Relaxed point defects in BTe (R-3m)

Each is one defect in a periodic cell, named by the atoms that it adds and removes. Nearby atoms may have rearranged, and its site needn't be the most stable one. Unless it was free, the lattice is the bulk crystal's, which may come from another functional.

Te in place of one B atom (B23Te25, charge +2, atomic moments summing to 0.6 μB), relaxed in r2SCAN+rVV10:
48
Lattice="-7.1438 2.0622 -7.5043 -1.7859 -7.2178 -7.5043 -8.9297 1.0311 7.5043" pbc="T T T"
Te -8.795 -5.078 -14.24
Te -8.95 -5.166 -9.423
Te -5.358 -5.173 -9.379
Te -10.74 -2.089 -9.367
Te -7.155 -2.053 -9.378
B -10.714 -4.144 -8.361
B -7.156 -4.129 -8.395
B -8.943 -1.047 -8.373
B -14.307 -4.085 -8.271
B -10.684 -4.162 -6.692
B -7.138 -4.119 -6.72
B -3.573 -4.109 -6.663
B -8.973 -1.067 -6.693
B -12.485 -1.023 -6.661
B -5.344 -1.038 -6.654
B -14.231 -4.093 -6.582
Te -7.179 -6.157 -5.68
Te -8.922 -3.13 -5.68
Te -5.359 -3.093 -5.674
Te -12.396 -3.091 -5.646
Te -10.71 0.006 -5.636
Te -3.846 -6.071 -5.485
Te -7.187 -0.292 -5.468
Te -15.559 -2.797 -5.189
Te -10.712 -4.045 -1.968
Te -1.927 -1.114 -2.042
Te -14.217 2.021 -1.965
Te -5.391 -1.042 -1.865
Te -7.15 -4.13 -1.831
Te -8.96 -1.062 -1.807
Te -12.523 -1.042 -1.829
Te -10.749 2.047 -1.805
B -7.163 0.009 -0.863
B -3.595 0 -0.867
B -12.525 -3.116 -0.839
B -8.908 -3.13 -0.761
B -5.358 -3.091 -0.832
B -14.321 -0.002 -0.83
B -10.743 -0.014 -0.794
B -7.158 0.047 0.808
B -3.625 -0.023 0.812
B -8.871 -3.067 0.928
B -10.736 -0.018 0.882
Te -10.717 -2.081 1.902
Te -7.088 -1.967 1.86
Te -12.516 1.043 1.907
Te -8.932 1.029 1.865
B -9.01 0.986 6.093

Te in place of one B atom (B23Te25, charge -2, atomic moments summing to 0.6 μB), relaxed in r2SCAN+rVV10:
48
Lattice="-7.1438 2.0622 -7.5043 -1.7859 -7.2178 -7.5043 -8.9297 1.0311 7.5043" pbc="T T T"
Te -8.723 -5.028 -14.424
Te -8.929 -5.157 -9.464
Te -7.164 -2.036 -9.365
Te -5.337 -5.196 -9.339
Te -10.723 -2.065 -9.346
B -10.712 -4.16 -8.394
B -7.149 -4.123 -8.387
B -14.366 -4.108 -8.284
B -8.925 -1.015 -8.322
B -10.68 -4.17 -6.735
B -7.12 -4.115 -6.71
B -5.411 -0.989 -6.673
B -3.584 -4.202 -6.607
B -14.31 -4.089 -6.584
B -12.477 -1.024 -6.642
B -8.929 -1.046 -6.64
Te -7.198 -6.165 -5.697
Te -12.397 -3.118 -5.69
Te -8.929 -3.14 -5.717
Te -5.337 -3.055 -5.721
Te -10.704 0.001 -5.618
Te -7.173 -0.322 -5.379
Te -4.025 -5.955 -5.203
Te -15.501 -2.778 -5.109
Te -10.708 -4.035 -2.072
Te -14.158 1.995 -2.149
Te -1.928 -1.113 -2.049
Te -7.148 -4.13 -1.825
Te -12.536 -1.083 -1.802
Te -8.966 -1.071 -1.814
Te -5.355 -1.022 -1.815
Te -10.758 2.029 -1.813
B -7.181 0.031 -0.879
B -14.321 0.058 -0.854
B -12.484 -3.174 -0.791
B -8.93 -3.166 -0.756
B -5.358 -3.089 -0.809
B -10.753 -0.033 -0.79
B -3.54 0.005 -0.768
B -7.176 0.063 0.781
B -8.878 -3.119 0.942
B -10.772 -0.049 0.882
B -3.567 0.02 0.921
Te -7.108 -1.949 1.819
Te -8.958 1.023 1.815
Te -10.723 -2.116 1.883
Te -12.559 1.044 1.866
B -8.932 0.974 5.981

One B vacancy (B63Te64, charge -1), loosely relaxed in r2SCAN+rVV10:
127
Lattice="-14.2876 0 0 -7.1438 -12.3734 0 -7.1438 -4.1245 15.0086" pbc="T T T"
B -16.062 -3.025 0.686
B -12.515 -3.038 0.699
B -14.286 -12.343 0.814
B -14.284 -6.156 0.793
B -17.831 -6.141 0.827
B -10.737 -6.145 0.829
B -8.938 -3.084 0.81
B -5.35 -3.087 0.809
B -17.858 -12.329 0.868
B -10.713 -12.327 0.856
B -16.069 -9.259 0.853
B -12.498 -9.256 0.854
B -7.146 -6.195 0.869
B -19.589 -9.274 0.974
B -8.979 -9.268 0.969
Te -14.286 -1.657 1.259
Te -16.049 -11.343 1.844
Te -12.521 -11.343 1.838
Te -12.534 -5.065 1.793
Te -16.027 -5.048 1.789
Te -10.742 -2.052 1.81
Te -7.144 -2.043 1.816
Te -3.55 -2.05 1.803
Te -17.814 -8.166 1.899
Te -14.285 -8.209 1.851
Te -10.755 -8.166 1.901
Te -7.145 -8.241 1.924
Te -8.944 -5.13 1.854
Te -5.351 -5.136 1.851
Te -19.514 -11.272 2.029
Te -9.059 -11.272 2.011
Te -21.427 -12.375 5.621
Te -17.847 -12.377 5.631
Te -14.283 -12.373 5.638
Te -10.718 -12.376 5.629
Te -19.642 -9.271 5.634
Te -16.068 -9.281 5.639
Te -12.499 -9.281 5.637
Te -8.926 -9.272 5.631
Te -17.854 -6.181 5.64
Te -14.284 -6.185 5.637
Te -10.715 -6.181 5.639
Te -7.141 -6.184 5.642
Te -16.066 -3.085 5.641
Te -12.502 -3.085 5.639
Te -8.927 -3.093 5.639
Te -5.353 -3.092 5.638
B -19.642 -11.341 6.648
B -8.929 -11.341 6.648
B -16.07 -11.344 6.667
B -12.5 -11.344 6.666
B -17.856 -8.247 6.664
B -14.285 -8.249 6.665
B -10.715 -8.246 6.663
B -7.143 -8.248 6.668
B -8.93 -5.154 6.667
B -5.357 -5.153 6.667
B -16.07 -5.15 6.664
B -12.502 -5.149 6.664
B -14.286 -2.053 6.67
B -10.713 -2.058 6.667
B -7.143 -2.061 6.662
B -3.572 -2.057 6.667
B -25.006 -14.438 8.343
B -21.432 -14.434 8.345
B -17.859 -14.439 8.343
B -14.289 -14.44 8.338
B -23.22 -11.346 8.324
B -19.644 -11.346 8.324
B -16.071 -11.348 8.343
B -12.505 -11.347 8.342
B -21.433 -8.251 8.344
B -17.858 -8.251 8.34
B -14.288 -8.251 8.341
B -10.72 -8.251 8.339
B -19.647 -5.157 8.343
B -16.073 -5.155 8.34
B -12.505 -5.154 8.34
B -8.932 -5.157 8.343
Te -23.223 -13.402 9.365
Te -19.646 -13.402 9.364
Te -16.073 -13.41 9.372
Te -12.51 -13.41 9.37
Te -21.434 -10.319 9.354
Te -17.863 -10.317 9.361
Te -14.29 -10.313 9.372
Te -10.717 -10.316 9.359
Te -19.645 -7.22 9.367
Te -16.074 -7.218 9.365
Te -12.506 -7.217 9.366
Te -8.936 -7.221 9.368
Te -17.862 -4.126 9.368
Te -14.291 -4.124 9.369
Te -10.721 -4.126 9.369
Te -7.148 -4.125 9.37
Te -21.424 -8.276 13.05
Te -21.421 -14.423 13.149
Te -19.624 -11.351 13.128
Te -23.22 -11.349 13.132
Te -17.799 -8.3 13.065
Te -14.281 -8.273 13.14
Te -10.766 -8.308 13.064
Te -19.596 -5.19 13.087
Te -16.069 -5.154 13.133
Te -12.495 -5.156 13.13
Te -8.964 -5.189 13.072
Te -25.008 -14.433 13.188
Te -17.837 -14.428 13.183
Te -16.042 -11.404 13.193
Te -12.529 -11.417 13.197
Te -14.286 -14.635 13.497
B -19.586 -7.268 14.037
B -8.983 -7.26 14.025
B -21.423 -10.309 14.125
B -16.066 -7.225 14.142
B -12.501 -7.226 14.141
B -14.281 -4.116 14.149
B -23.212 -13.395 14.185
B -19.636 -13.394 14.186
B -17.845 -10.321 14.158
B -14.284 -10.328 14.201
B -10.723 -10.325 14.16
B -17.849 -4.125 14.197
B -10.715 -4.122 14.184
B -12.483 -13.451 14.31
B -16.08 -13.443 14.305
B -7.139 -4.502 14.263
